Crystal record: CsBe4Sb3 (P4/mmm)

This crystal was modelled from CsBe4P3 (P4/mmm; itself a constructed crystal) by replacing P by Sb.

Structure relaxed by r2SCAN in the program VASP. Relaxed separately: PBEsol (VASP), the machine-learned potential MACE-MPA-0 and revTPSS (VASP).

Computing times, on virtual CPUs of a shared AMD EPYC server
Method | k-points | One run
r2SCAN (VASP) | 10×10×4 | not given
r2SCAN (GPAW) | 10×10×4 | 4.4 min on 8 CPUs
PBEsol (VASP) | 10×10×4 | not given
mBEEF (VASP) | 10×10×4 | not given
revTPSS (VASP) | 10×10×4 | not given
HSE06 (VASP) | 10×10×4 | not given
MACE-MPA-0 | n/a | under 1 s on 1 CPU
One run is the wall time to compute the 8-atom cell from scratch, at fixed geometry with those k-points, plus any analysis of its bands, orbitals and charges, which differs between methods. HSE06 (VASP) takes its exact exchange from every second k-point along each axis.

A machine-learned potential finds that this structure, once disturbed, distorts and gains at least 20 meV per atom. The density of states is a broadened average over interpolated bands, and can be 20% or more from the value at the Fermi level itself.

The crystal is tetragonal (P4/mmm). Its primitive cell in extended XYZ format, in Å:
8
Lattice="4.1005 0 0 0 4.1005 0 0 0 11.2109" pbc="T T T"
Be 0 2.05 4.013
Be 0 2.05 7.198
Be 2.05 0 4.013
Be 2.05 0 7.198
Sb 0 0 5.605
Sb 2.05 2.05 2.627
Sb 2.05 2.05 8.584
Cs 0 0 0

Property | r2SCAN | PBEsol | MACE-MPA-0 | revTPSS
Formation energy (eV/atom) | −0.006 | 0.065 | 0.067 | n/a
Volume per atom (Å³) | 23.56 | 22.65 | 23.40 | 23.07
Bulk modulus (GPa) | n/a | 37 | 39 | n/a
Density of states at E_F (states/eV per atom) | 0.04 | 0.05 | n/a | 0.05
Shear modulus (GPa) | n/a | 20 | 16 | n/a
Debye temperature from elasticity (K) | n/a | 237 | 215 | n/a
Highest phonon at Γ (cm⁻¹) | n/a | 472 | 426 | n/a

It has no band gap in r2SCAN, and the states at the Fermi level are mainly Sb p.

At 0 K, PBEsol finds it unstable, with imaginary vibration at the zone centre (down to 87i cm⁻¹).